Relaxed structures from a DFT study of P substituting for Cu at the (211) twin boundary in θ-CuAl2

They can include metastable forms and reference structures, such as a clean host or a free molecule. Learned potentials proposed many of the starting structures, and made any amorphous part.

A periodic cell (96 Al, 47 Cu and 1 P atoms), relaxed in r2SCAN with the first 24 atoms held:
144
Lattice="6.8402 -4.8015 0 1.689 9.603 0 0 0 28.1067" pbc="T T T"
Cu 1.464 2.077 0.713
Cu 2.308 6.878 0.713
Al 4.456 -0.753 1.02
Al 5.3 4.048 1.02
Al 5.98 -3.622 1.318
Al 6.825 1.18 1.318
Al 1.536 -0.371 1.495
Al 2.381 4.43 1.495
Al 3.8 1.877 1.702
Al 4.644 6.678 1.702
Cu 6.787 -1.255 1.821
Cu 7.631 3.546 1.821
Cu 1.587 2.341 26.371
Cu 2.431 7.142 26.371
Al 5.429 0.671 26.752
Al 6.273 5.473 26.752
Al 0.71 0.084 27.033
Al 1.554 4.885 27.033
Al 2.979 -1.721 27.088
Al 3.823 3.08 27.088
Al 6.177 -1.979 27.387
Al 7.022 2.823 27.387
Cu 3.087 0.707 27.653
Cu 3.932 5.509 27.653
Cu 5.322 0.282 3.056
Cu 6.166 5.085 3.055
Al 1.448 2.035 3.259
Al 2.29 6.835 3.26
Al 5.305 -2.203 3.704
Al 2.997 -0.595 3.675
Al 6.148 2.598 3.703
Al 3.842 4.204 3.674
Al 7.631 -0.109 4.005
Al 8.474 4.69 4.007
Cu 3.797 1.732 4.236
Cu 4.64 6.534 4.234
Cu 2.283 3.18 5.395
Cu 3.128 7.984 5.396
Al 5.288 0.185 5.603
Al 6.127 4.986 5.602
Al 6.789 -2.477 5.927
Al 7.63 2.324 5.925
Al 3.137 5.515 6.048
Al 2.297 0.714 6.052
Al 3.794 -1.935 6.344
Al 4.637 2.867 6.344
Cu 7.628 -0.151 6.551
Cu 8.47 4.646 6.555
Cu 5.281 -3.491 7.719
Cu 6.13 1.315 7.722
Al 2.273 3.091 7.942
Al 3.115 7.885 7.944
Al 6.113 -1.163 8.336
Al 3.782 0.446 8.275
Al 6.957 3.636 8.349
Al 4.619 5.249 8.275
Al 0.788 0.955 8.678
Al 1.634 5.755 8.687
Cu 3.775 -2.024 8.882
Cu 4.615 2.781 8.885
Cu 2.277 -0.593 10.077
Cu 3.119 4.218 10.087
Al 5.256 -3.562 10.252
Al 6.111 1.254 10.257
Al 0.78 3.34 10.524
Al 1.63 8.129 10.54
Al 3.127 1.741 10.696
Al 3.99 6.543 10.724
Al 4.607 -0.856 11.011
Al 5.442 3.939 11.022
Cu 0.77 0.849 11.22
Cu 1.626 5.657 11.249
Cu 6.092 -2.406 12.286
Cu 6.934 2.396 12.322
Al 2.241 -0.739 12.658
Al 3.071 4.062 12.68
Al 6.929 -0.15 12.903
Al 4.676 1.646 12.917
Al 7.799 4.662 12.932
Al 5.55 6.465 12.962
Al 1.48 1.909 13.302
Al 2.336 6.733 13.338
Cu 4.57 -0.758 13.572
Cu 5.422 4.032 13.575
Cu 6.219 -2.068 14.738
Cu 7.135 2.773 14.755
Al 3.248 0.76 15.025
Al 4.075 5.491 15
Al 1.772 3.656 15.257
Al 2.594 8.467 15.334
Al 6.224 0.384 15.51
Al 7.019 5.198 15.506
Al 3.865 -1.913 15.733
Al 4.797 2.843 15.704
Cu 0.955 1.328 15.859
Cu 1.779 6.101 15.915
Cu 2.407 -0.242 17.088
P 3.225 4.703 17.247
Al 6.274 -1.987 17.276
Al 7.115 2.844 17.323
Al 4.73 0.658 17.692
Al 2.402 2.215 17.722
Al 5.656 5.477 17.741
Al 3.222 7.174 17.854
Al 0.091 0.167 18.054
Al 7.67 0.158 18.107
Cu 3.927 -1.687 18.279
Cu 4.731 3.157 18.256
Cu 5.473 -3.111 19.466
Cu 6.244 1.686 19.473
Al 2.435 -0.147 19.675
Al 3.294 4.694 19.827
Al 0.964 2.527 19.975
Al 1.73 7.313 20.036
Al 5.412 -0.658 20.121
Al 6.246 4.148 20.121
Al 3.899 1.984 20.399
Al 4.801 6.805 20.414
Cu 0.087 0.188 20.625
Cu 0.915 4.985 20.637
Cu 2.41 3.495 21.831
Cu 3.271 8.308 21.795
Al 5.433 -3.085 22.034
Al 6.259 1.718 22.03
Al 3.929 -0.458 22.358
Al 1.589 1.171 22.417
Al 4.775 4.337 22.369
Al 2.428 5.979 22.434
Al 6.91 -0.96 22.767
Al 7.757 3.84 22.757
Cu 3.922 2.004 22.971
Cu 4.772 6.815 22.962
Cu 5.408 0.559 24.179
Cu 6.253 5.363 24.17
Al 2.424 3.522 24.347
Al 3.262 8.319 24.332
Al 6.898 -3.378 24.612
Al 7.74 1.424 24.612
Al 4.533 -1.769 24.82
Al 5.378 3.031 24.818
Al 3.078 0.819 25.091
Al 3.926 5.628 25.087
Cu 6.909 -0.898 25.318
Cu 7.753 3.901 25.313

A periodic cell (96 Al, 47 Cu and 1 P atoms), relaxed in r2SCAN with the first 24 atoms held:
144
Lattice="6.8402 -4.8015 0 1.689 9.603 0 0 0 28.1067" pbc="T T T"
Cu 1.464 2.077 0.713
Cu 2.308 6.878 0.713
Al 4.456 -0.753 1.02
Al 5.3 4.048 1.02
Al 5.98 -3.622 1.318
Al 6.825 1.18 1.318
Al 1.536 -0.371 1.495
Al 2.381 4.43 1.495
Al 3.8 1.877 1.702
Al 4.644 6.678 1.702
Cu 6.787 -1.255 1.821
Cu 7.631 3.546 1.821
Cu 1.587 2.341 26.371
Cu 2.431 7.142 26.371
Al 5.429 0.671 26.752
Al 6.273 5.473 26.752
Al 0.71 0.084 27.033
Al 1.554 4.885 27.033
Al 2.979 -1.721 27.088
Al 3.823 3.08 27.088
Al 6.177 -1.979 27.387
Al 7.022 2.823 27.387
Cu 3.087 0.707 27.653
Cu 3.932 5.509 27.653
Cu 5.316 0.28 3.055
Cu 6.162 5.084 3.057
Al 1.441 2.034 3.256
Al 2.288 6.832 3.258
Al 5.299 -2.204 3.707
Al 2.991 -0.602 3.676
Al 6.141 2.596 3.704
Al 3.837 4.203 3.676
Al 7.622 -0.111 4.005
Al 8.467 4.693 4.01
Cu 3.786 1.728 4.236
Cu 4.635 6.535 4.237
Cu 2.267 3.178 5.388
Cu 3.112 7.98 5.396
Al 5.272 0.175 5.598
Al 6.118 4.995 5.607
Al 6.77 -2.479 5.937
Al 7.62 2.321 5.933
Al 2.272 0.711 6.043
Al 3.119 5.513 6.041
Al 4.627 2.869 6.327
Al 3.774 -1.939 6.359
Cu 7.612 -0.157 6.553
Cu 8.453 4.649 6.561
Cu 5.26 -3.489 7.74
Cu 6.105 1.307 7.712
Al 2.24 3.087 7.938
Al 3.099 7.894 7.948
Al 6.098 -1.165 8.347
Al 3.756 0.434 8.265
Al 6.943 3.63 8.34
Al 4.591 5.261 8.262
Al 0.76 0.955 8.698
Al 1.609 5.777 8.683
Cu 4.578 2.774 8.844
Cu 3.754 -2.021 8.916
Cu 2.246 -0.595 10.108
Cu 3.089 4.234 10.072
Al 5.256 -3.532 10.291
Al 6.081 1.26 10.251
Al 3.071 1.771 10.641
Al 0.729 3.346 10.552
Al 1.579 8.162 10.569
Al 3.951 6.531 10.747
Al 5.454 3.949 10.886
Al 4.61 -0.856 11.025
Cu 1.566 5.685 11.24
Cu 0.767 0.878 11.261
Cu 6.051 -2.439 12.389
Cu 6.869 2.441 12.358
Al 2.96 4.062 12.596
Al 2.241 -0.674 12.688
Al 4.578 1.555 12.801
Al 6.907 -0.126 12.926
Al 7.838 4.691 13.014
Al 5.464 6.515 12.994
Al 2.311 6.749 13.345
Al 1.494 1.943 13.384
P 5.272 3.994 13.528
Cu 4.577 -0.754 13.603
Cu 6.344 -1.916 14.812
Cu 7.101 2.982 14.785
Al 3.347 0.82 15.082
Al 4.08 5.674 15.119
Al 1.817 3.767 15.317
Al 2.686 8.534 15.311
Al 6.249 0.535 15.517
Al 7.267 5.36 15.678
Al 3.985 -1.836 15.779
Al 4.762 2.98 15.833
Cu 1.071 1.403 15.922
Cu 1.782 6.217 15.899
Cu 2.471 -0.198 17.131
Cu 3.275 4.612 17.129
Al 7.138 2.897 17.338
Al 6.335 -1.933 17.363
Al 4.785 0.648 17.742
Al 5.593 5.456 17.732
Al 2.449 2.305 17.808
Al 3.292 7.099 17.761
Al 0.163 0.192 18.085
Al 0.962 5.019 18.058
Cu 3.961 -1.681 18.305
Cu 4.785 3.135 18.332
Cu 5.458 -3.136 19.482
Cu 6.299 1.68 19.48
Al 2.462 -0.157 19.688
Al 3.283 4.655 19.691
Al 0.946 2.511 20.015
Al 1.803 7.304 19.99
Al 5.448 -0.668 20.123
Al 6.282 4.139 20.132
Al 3.94 1.977 20.428
Al 4.79 6.768 20.415
Cu 0.106 0.173 20.622
Cu 0.945 4.985 20.627
Cu 2.435 3.506 21.812
Cu 3.287 8.3 21.797
Al 5.447 -3.09 22.036
Al 6.287 1.714 22.038
Al 3.943 -0.458 22.354
Al 1.601 1.173 22.416
Al 4.778 4.346 22.366
Al 2.447 5.978 22.417
Al 6.927 -0.956 22.76
Al 7.776 3.846 22.759
Cu 3.937 2.012 22.966
Cu 4.785 6.815 22.965
Cu 5.415 0.561 24.175
Cu 6.263 5.364 24.174
Al 2.429 3.522 24.341
Al 3.272 8.32 24.334
Al 6.911 -3.38 24.605
Al 7.75 1.424 24.605
Al 4.54 -1.768 24.824
Al 5.382 3.033 24.824
Al 3.082 0.825 25.086
Al 3.929 5.626 25.088
Cu 6.914 -0.898 25.315
Cu 7.759 3.903 25.314

A slab (96 Al, 47 Cu and 1 P atoms), relaxed in r2SCAN with the first 24 atoms held:
144
Lattice="6.8402 -4.8015 0 1.689 9.603 0 0 0 39.64" pbc="T T F"
Cu 1.571 2.317 17.955
Cu 2.416 7.118 17.955
Al 5.417 0.649 18.338
Al 6.262 5.45 18.338
Al 0.703 0.057 18.611
Al 1.547 4.858 18.611
Al 2.96 -1.743 18.666
Al 3.805 3.059 18.666
Al 6.166 -2.003 18.966
Al 7.01 2.799 18.966
Cu 3.075 0.682 19.226
Cu 3.92 5.484 19.226
Cu 1.445 2.041 20.403
Cu 2.289 6.843 20.403
Al 4.431 -0.789 20.708
Al 5.276 4.013 20.708
Al 5.963 -3.666 20.989
Al 6.808 1.135 20.989
Al 1.511 -0.405 21.178
Al 2.356 4.396 21.178
Al 3.778 1.839 21.382
Al 4.623 6.64 21.382
Cu 6.763 -1.296 21.505
Cu 7.607 3.505 21.505
Cu 6.258 -2.044 6.435
P 7.047 2.712 6.386
Al 3.375 1.088 6.851
Al 4.191 5.883 6.868
Al 6.188 0.335 7.009
Al 7.052 5.283 7.015
Al 1.658 3.532 7.064
Al 2.532 8.335 7.093
Al 4.019 -1.567 7.21
Al 4.825 3.252 7.287
Cu 0.912 1.174 7.432
Cu 1.722 6.04 7.499
Cu 2.411 -0.244 8.731
Cu 3.19 4.551 8.749
Al 6.277 -2.087 8.953
Al 7.094 2.777 8.954
Al 4.763 0.581 9.283
Al 5.595 5.349 9.283
Al 2.377 2.201 9.395
Al 3.222 7.004 9.42
Al 0.065 0.077 9.642
Al 0.883 4.882 9.665
Cu 3.905 -1.764 9.816
Cu 4.748 3.062 9.861
Cu 5.387 -3.219 11.051
Cu 6.24 1.592 11.053
Al 2.402 -0.242 11.27
Al 3.244 4.582 11.281
Al 0.89 2.432 11.581
Al 1.738 7.231 11.62
Al 5.385 -0.749 11.671
Al 6.221 4.062 11.708
Al 3.9 1.906 11.993
Al 4.747 6.717 12.005
Cu 0.045 0.098 12.204
Cu 0.888 4.909 12.221
Cu 2.393 3.431 13.378
Cu 3.248 8.243 13.39
Al 5.392 -3.153 13.608
Al 6.243 1.643 13.617
Al 3.906 -0.513 13.916
Al 4.735 4.295 13.933
Al 1.564 1.109 13.986
Al 2.418 5.91 13.997
Al 6.884 -1.026 14.341
Al 7.73 3.78 14.336
Cu 3.904 1.957 14.546
Cu 4.748 6.763 14.562
Cu 5.385 0.51 15.748
Cu 6.235 5.313 15.748
Al 2.4 3.474 15.908
Al 3.248 8.277 15.916
Al 6.884 -3.413 16.19
Al 7.727 1.387 16.191
Al 4.52 -1.816 16.405
Al 5.357 2.99 16.401
Al 3.059 0.783 16.674
Al 3.902 5.579 16.674
Cu 6.895 -0.931 16.895
Cu 7.739 3.869 16.891
Cu 5.306 0.254 22.738
Cu 6.15 5.056 22.738
Al 1.437 2.012 22.946
Al 2.281 6.812 22.946
Al 5.288 -2.232 23.384
Al 2.982 -0.615 23.352
Al 6.132 2.57 23.385
Al 3.826 4.186 23.352
Al 7.614 -0.129 23.688
Al 8.457 4.671 23.689
Cu 3.784 1.712 23.921
Cu 4.627 6.513 23.921
Cu 2.274 3.174 25.079
Cu 3.118 7.976 25.079
Al 5.28 0.172 25.291
Al 6.123 4.974 25.291
Al 6.776 -2.479 25.613
Al 7.621 2.322 25.614
Al 2.279 0.709 25.732
Al 3.123 5.511 25.733
Al 3.783 -1.952 26.025
Al 4.627 2.849 26.025
Cu 7.619 -0.154 26.241
Cu 8.463 4.648 26.241
Cu 5.279 -3.489 27.416
Cu 6.123 1.312 27.416
Al 2.282 3.128 27.642
Al 3.126 7.93 27.643
Al 6.114 -1.158 28.041
Al 3.773 0.472 27.96
Al 6.958 3.644 28.041
Al 4.618 5.274 27.959
Al 0.788 0.984 28.366
Al 1.633 5.785 28.366
Cu 3.777 -1.999 28.564
Cu 4.621 2.802 28.564
Cu 2.295 -0.525 29.791
Cu 3.14 4.277 29.79
Al 5.291 -3.507 29.98
Al 6.135 1.293 29.981
Al 0.776 3.425 30.211
Al 1.62 8.227 30.211
Al 3.145 1.791 30.334
Al 3.99 6.592 30.333
Al 4.646 -0.864 30.666
Al 5.491 3.938 30.665
Cu 0.77 0.964 30.916
Cu 1.615 5.765 30.916
Cu 6.134 -2.361 32.166
Cu 6.979 2.441 32.164
Al 2.431 -0.302 32.392
Al 3.276 4.497 32.391
Al 6.932 -0.046 32.588
Al 4.586 1.698 32.649
Al 7.777 4.756 32.588
Al 5.431 6.499 32.65
Al 1.739 2.348 32.754
Al 2.585 7.15 32.752
Cu 4.654 -0.75 33.155
Cu 5.498 4.051 33.154

A slab (96 Al, 47 Cu and 1 P atoms), relaxed in r2SCAN with the first 24 atoms held:
144
Lattice="6.8402 -4.8015 0 1.689 9.603 0 0 0 39.64" pbc="T T F"
Cu 1.571 2.317 17.955
Cu 2.416 7.118 17.955
Al 5.417 0.649 18.338
Al 6.262 5.45 18.338
Al 0.703 0.057 18.611
Al 1.547 4.858 18.611
Al 2.96 -1.743 18.666
Al 3.805 3.059 18.666
Al 6.166 -2.003 18.966
Al 7.01 2.799 18.966
Cu 3.075 0.682 19.226
Cu 3.92 5.484 19.226
Cu 1.445 2.041 20.403
Cu 2.289 6.843 20.403
Al 4.431 -0.789 20.708
Al 5.276 4.013 20.708
Al 5.963 -3.666 20.989
Al 6.808 1.135 20.989
Al 1.511 -0.405 21.178
Al 2.356 4.396 21.178
Al 3.778 1.839 21.382
Al 4.623 6.64 21.382
Cu 6.763 -1.296 21.505
Cu 7.607 3.505 21.505
Cu 6.237 -2.02 6.482
Al 4.088 5.916 6.832
Al 3.487 1.177 6.977
Al 7.012 5.285 7.015
Al 1.669 3.537 7.057
Al 2.388 8.305 7.126
Al 6.184 0.349 7.167
Al 4.992 3.385 7.205
Al 4.001 -1.621 7.29
Cu 0.93 1.178 7.41
Cu 1.673 6.013 7.488
Cu 2.39 -0.281 8.689
Cu 3.206 4.526 8.727
Al 7.066 2.715 8.843
Al 6.247 -2.109 8.965
Al 5.56 5.382 9.299
Al 4.705 0.537 9.409
Al 2.378 2.186 9.425
Al 3.218 6.988 9.43
Al 0.062 0.044 9.638
Al 0.9 4.865 9.667
Cu 4.76 3.047 9.823
Cu 3.889 -1.762 9.892
Cu 5.393 -3.235 11.065
Cu 6.25 1.589 11.053
Al 2.398 -0.237 11.265
Al 3.249 4.555 11.265
Al 0.888 2.418 11.591
Al 1.733 7.222 11.603
Al 5.388 -0.766 11.725
Al 6.227 4.045 11.676
Al 3.912 1.903 11.992
Al 4.732 6.694 11.999
Cu 0.052 0.087 12.208
Cu 0.891 4.893 12.218
Cu 2.397 3.42 13.376
Cu 3.242 8.229 13.388
Al 5.395 -3.167 13.61
Al 6.244 1.637 13.609
Al 3.891 -0.517 13.943
Al 4.741 4.283 13.925
Al 1.561 1.101 14.003
Al 2.412 5.897 13.995
Al 6.885 -1.032 14.345
Al 7.731 3.77 14.34
Cu 3.904 1.954 14.552
Cu 4.746 6.754 14.555
Cu 5.387 0.508 15.749
Cu 6.231 5.308 15.746
Al 2.403 3.476 15.909
Al 3.245 8.274 15.914
Al 6.88 -3.415 16.193
Al 7.726 1.387 16.192
Al 4.516 -1.818 16.408
Al 5.355 2.986 16.405
Al 3.059 0.782 16.674
Al 3.905 5.582 16.675
Cu 6.895 -0.931 16.895
Cu 7.737 3.868 16.893
Cu 5.307 0.254 22.738
Cu 6.151 5.055 22.738
Al 2.28 6.812 22.945
Al 1.436 2.013 22.95
Al 5.289 -2.232 23.387
Al 2.985 -0.616 23.352
Al 6.136 2.567 23.39
Al 3.825 4.183 23.353
Al 7.615 -0.129 23.697
Al 8.459 4.67 23.687
Cu 3.786 1.713 23.927
Cu 4.627 6.508 23.918
Cu 2.276 3.175 25.086
Cu 3.118 7.972 25.073
Al 5.287 0.178 25.293
Al 6.122 4.964 25.288
Al 6.78 -2.485 25.611
Al 7.617 2.316 25.626
Al 2.281 0.703 25.73
Al 3.128 5.51 25.74
Al 3.786 -1.956 26.013
Al 4.631 2.85 26.042
Cu 8.462 4.634 26.239
Cu 7.624 -0.155 26.257
Cu 5.282 -3.507 27.4
Cu 6.126 1.311 27.441
Al 3.116 7.901 27.63
Al 2.282 3.125 27.656
Al 3.776 0.458 27.933
Al 6.112 -1.176 28.026
Al 4.618 5.263 27.984
Al 6.98 3.636 28.08
Al 0.782 0.967 28.358
Al 1.628 5.777 28.406
Cu 3.781 -2.023 28.535
Cu 4.621 2.808 28.581
Cu 2.283 -0.556 29.728
Cu 3.125 4.265 29.831
Al 5.281 -3.542 29.971
Al 6.113 1.3 30.003
Al 0.755 3.412 30.201
Al 3.112 1.756 30.285
Al 1.633 8.211 30.316
Al 3.985 6.593 30.366
Al 4.628 -0.893 30.633
Al 5.46 3.96 30.731
Cu 0.768 0.933 30.905
Cu 1.619 5.757 30.975
Cu 6.128 -2.359 32.136
Cu 6.882 2.407 32.126
Al 2.353 -0.515 32.284
Al 3.296 4.534 32.459
Al 6.862 -0.063 32.564
Al 4.513 1.642 32.598
Al 5.442 6.452 32.623
Al 1.762 2.321 32.7
Al 7.879 4.872 32.734
Al 2.4 7.088 33.029
Cu 4.594 -0.777 33.132
Cu 5.518 3.994 33.298
P 7.489 3.263 34.356

A slab (96 Al, 47 Cu and 1 P atoms), relaxed in r2SCAN with the first 24 atoms held:
144
Lattice="6.8402 -4.8015 0 1.689 9.603 0 0 0 39.64" pbc="T T F"
Cu 1.571 2.317 17.955
Cu 2.416 7.118 17.955
Al 5.417 0.649 18.338
Al 6.262 5.45 18.338
Al 0.703 0.057 18.611
Al 1.547 4.858 18.611
Al 2.96 -1.743 18.666
Al 3.805 3.059 18.666
Al 6.166 -2.003 18.966
Al 7.01 2.799 18.966
Cu 3.075 0.682 19.226
Cu 3.92 5.484 19.226
Cu 1.445 2.041 20.403
Cu 2.289 6.843 20.403
Al 4.431 -0.789 20.708
Al 5.276 4.013 20.708
Al 5.963 -3.666 20.989
Al 6.808 1.135 20.989
Al 1.511 -0.405 21.178
Al 2.356 4.396 21.178
Al 3.778 1.839 21.382
Al 4.623 6.64 21.382
Cu 6.763 -1.296 21.505
Cu 7.607 3.505 21.505
Cu 6.271 -1.973 6.479
Cu 7.117 2.829 6.48
Al 3.359 1.128 6.885
Al 4.204 5.93 6.886
Al 6.204 0.477 6.984
Al 7.048 5.278 6.982
Al 1.706 3.535 7.055
Al 2.553 8.337 7.053
Al 4.051 -1.523 7.246
Al 4.896 3.278 7.246
Cu 0.912 1.22 7.472
Cu 1.756 6.022 7.474
Cu 2.39 -0.257 8.722
Cu 3.234 4.544 8.721
Al 6.266 -2.081 8.969
Al 7.11 2.721 8.97
Al 4.765 0.57 9.301
Al 5.609 5.371 9.301
Al 2.396 2.203 9.426
Al 3.24 7.005 9.425
Al 0.068 0.076 9.654
Al 0.912 4.877 9.656
Cu 3.915 -1.745 9.848
Cu 4.76 3.056 9.848
Cu 5.396 -3.217 11.072
Cu 6.24 1.584 11.072
Al 2.408 -0.236 11.27
Al 3.252 4.565 11.27
Al 0.891 2.427 11.592
Al 1.735 7.229 11.591
Al 5.387 -0.746 11.686
Al 6.231 4.056 11.686
Al 3.903 1.906 11.994
Al 4.747 6.707 11.992
Cu 0.053 0.096 12.217
Cu 0.897 4.899 12.219
Cu 2.396 3.428 13.384
Cu 3.241 8.229 13.382
Al 5.398 -3.161 13.615
Al 6.242 1.643 13.616
Al 3.895 -0.514 13.932
Al 4.74 4.288 13.931
Al 1.565 1.104 13.999
Al 2.41 5.906 14
Al 6.888 -1.026 14.345
Al 7.732 3.776 14.345
Cu 3.903 1.957 14.553
Cu 4.747 6.759 14.552
Cu 5.387 0.51 15.749
Cu 6.231 5.311 15.749
Al 2.401 3.475 15.914
Al 3.245 8.276 15.912
Al 6.879 -3.412 16.191
Al 7.722 1.389 16.194
Al 4.513 -1.815 16.406
Al 5.358 2.988 16.405
Al 3.059 0.782 16.673
Al 3.903 5.583 16.672
Cu 6.893 -0.931 16.896
Cu 7.739 3.872 16.896
Cu 5.304 0.25 22.742
Cu 6.152 5.056 22.735
Al 1.435 2.004 22.942
Al 2.276 6.808 22.947
Al 5.282 -2.235 23.383
Al 2.977 -0.623 23.352
Al 6.13 2.569 23.378
Al 3.829 4.179 23.354
Al 7.615 -0.138 23.684
Al 8.456 4.669 23.695
Cu 3.782 1.702 23.924
Cu 4.625 6.509 23.92
Cu 2.267 3.158 25.074
Cu 3.115 7.965 25.084
Al 5.275 0.158 25.291
Al 6.12 4.976 25.289
Al 6.772 -2.496 25.609
Al 7.621 2.308 25.606
Al 2.282 0.694 25.739
Al 3.126 5.495 25.73
Al 3.773 -1.97 26.037
Al 4.633 2.86 26.014
Cu 7.616 -0.167 26.229
Cu 8.457 4.632 26.252
Cu 5.278 -3.499 27.427
Cu 6.129 1.302 27.398
Al 2.275 3.114 27.619
Al 3.114 7.887 27.646
Al 4.615 5.25 27.949
Al 6.104 -1.159 28.04
Al 3.782 0.431 27.969
Al 6.971 3.613 28.061
Al 0.795 0.955 28.344
Al 1.631 5.762 28.382
Cu 4.607 2.767 28.542
Cu 3.765 -2.034 28.581
Cu 3.116 4.243 29.746
Cu 2.282 -0.602 29.818
Al 5.272 -3.526 29.977
Al 6.21 1.307 29.954
Al 0.772 3.402 30.204
Al 3.122 1.776 30.312
Al 1.604 8.149 30.286
Al 3.973 6.524 30.384
Al 4.659 -0.795 30.644
Al 5.524 3.89 30.593
Cu 0.765 0.941 30.834
Cu 1.632 5.693 30.998
Cu 6.082 -2.367 32.107
Al 3.356 4.28 32.315
Al 2.039 -0.721 32.408
Al 6.822 -0.123 32.58
Al 7.88 4.873 32.636
Al 5.491 6.116 32.572
Al 4.264 1.464 32.708
Al 1.61 2.205 32.805
Al 8.087 2.331 32.875
Cu 5.754 3.585 33.034
Cu 4.326 -1.037 33.072
P 6.178 1.549 34.177

A slab (96 Al and 48 Cu atoms), relaxed in r2SCAN with the first 24 atoms held:
144
Lattice="6.8402 -4.8015 0 1.689 9.603 0 0 0 39.64" pbc="T T F"
Cu 1.571 2.317 17.955
Cu 2.416 7.118 17.955
Al 5.417 0.649 18.338
Al 6.262 5.45 18.338
Al 0.703 0.057 18.611
Al 1.547 4.858 18.611
Al 2.96 -1.743 18.666
Al 3.805 3.059 18.666
Al 6.166 -2.003 18.966
Al 7.01 2.799 18.966
Cu 3.075 0.682 19.226
Cu 3.92 5.484 19.226
Cu 1.445 2.041 20.403
Cu 2.289 6.843 20.403
Al 4.431 -0.789 20.708
Al 5.276 4.013 20.708
Al 5.963 -3.666 20.989
Al 6.808 1.135 20.989
Al 1.511 -0.405 21.178
Al 2.356 4.396 21.178
Al 3.778 1.839 21.382
Al 4.623 6.64 21.382
Cu 6.763 -1.296 21.505
Cu 7.607 3.505 21.505
Cu 6.272 -1.972 6.477
Cu 7.118 2.83 6.478
Al 3.361 1.128 6.885
Al 4.202 5.928 6.878
Al 6.204 0.478 6.985
Al 7.049 5.281 6.976
Al 2.555 8.337 7.048
Al 1.708 3.536 7.052
Al 4.051 -1.527 7.246
Al 4.897 3.28 7.245
Cu 0.913 1.221 7.468
Cu 1.757 6.023 7.471
Cu 2.39 -0.256 8.72
Cu 3.235 4.546 8.72
Al 6.267 -2.081 8.966
Al 7.112 2.722 8.968
Al 4.765 0.571 9.302
Al 5.612 5.373 9.297
Al 2.397 2.204 9.424
Al 3.241 7.006 9.422
Al 0.07 0.077 9.652
Al 0.913 4.878 9.655
Cu 3.916 -1.744 9.848
Cu 4.761 3.058 9.847
Cu 5.397 -3.217 11.069
Cu 6.241 1.586 11.071
Al 2.409 -0.234 11.268
Al 3.253 4.567 11.268
Al 0.891 2.428 11.591
Al 1.737 7.229 11.589
Al 5.388 -0.745 11.687
Al 6.232 4.058 11.685
Al 3.904 1.907 11.992
Al 4.748 6.708 11.992
Cu 0.054 0.097 12.218
Cu 0.898 4.899 12.218
Cu 2.398 3.429 13.383
Cu 3.242 8.231 13.382
Al 5.398 -3.16 13.614
Al 6.243 1.642 13.615
Al 3.897 -0.514 13.932
Al 4.74 4.289 13.931
Al 1.566 1.106 13.999
Al 2.411 5.907 13.999
Al 6.889 -1.025 14.345
Al 7.733 3.776 14.344
Cu 3.904 1.958 14.551
Cu 4.748 6.759 14.55
Cu 5.387 0.511 15.749
Cu 6.232 5.312 15.75
Al 2.402 3.475 15.914
Al 3.247 8.276 15.913
Al 6.879 -3.411 16.191
Al 7.724 1.39 16.192
Al 4.513 -1.814 16.405
Al 5.359 2.987 16.404
Al 3.06 0.783 16.672
Al 3.905 5.586 16.672
Cu 6.894 -0.93 16.895
Cu 7.74 3.872 16.894
Cu 5.308 0.249 22.743
Cu 6.152 5.057 22.734
Al 1.439 2.007 22.948
Al 2.279 6.81 22.947
Al 5.288 -2.237 23.392
Al 2.98 -0.622 23.353
Al 6.131 2.569 23.381
Al 3.83 4.179 23.357
Al 7.623 -0.137 23.686
Al 8.456 4.668 23.692
Cu 3.784 1.705 23.918
Cu 4.627 6.505 23.919
Cu 2.279 3.163 25.084
Cu 3.122 7.964 25.078
Al 5.285 0.169 25.286
Al 6.124 4.967 25.29
Al 6.784 -2.496 25.616
Al 7.625 2.314 25.606
Al 2.281 0.698 25.735
Al 3.141 5.494 25.749
Al 3.785 -1.967 26.024
Al 4.637 2.854 26.025
Cu 7.624 -0.164 26.235
Cu 8.46 4.628 26.238
Cu 5.286 -3.503 27.422
Cu 6.133 1.312 27.389
Al 2.289 3.114 27.645
Al 3.128 7.899 27.634
Al 3.784 0.463 27.967
Al 4.634 5.253 27.982
Al 6.124 -1.158 28.052
Al 6.994 3.615 28.079
Al 0.802 0.969 28.338
Al 1.647 5.758 28.375
Cu 3.779 -2.016 28.553
Cu 4.637 2.769 28.587
Cu 2.313 -0.546 29.767
Cu 3.149 4.242 29.778
Al 6.205 1.281 29.946
Al 5.252 -3.535 29.969
Al 0.784 3.437 30.26
Al 1.686 8.196 30.265
Al 3.197 1.768 30.446
Al 3.977 6.578 30.377
Al 4.692 -0.816 30.623
Al 5.513 3.868 30.699
Cu 0.766 0.947 30.839
Cu 1.642 5.733 30.964
Cu 6.072 -2.309 32.079
Al 2.387 -0.509 32.31
Al 7.284 2.384 32.448
Al 3.267 4.404 32.352
Al 7.723 4.915 32.576
Al 5.437 6.43 32.596
Al 7.261 -0.277 32.867
Al 1.464 2.071 32.933
Cu 4.689 -0.617 33.148
Al 4.015 1.812 33.081
Cu 5.504 3.865 33.217
Cu 6.007 1.329 34.12
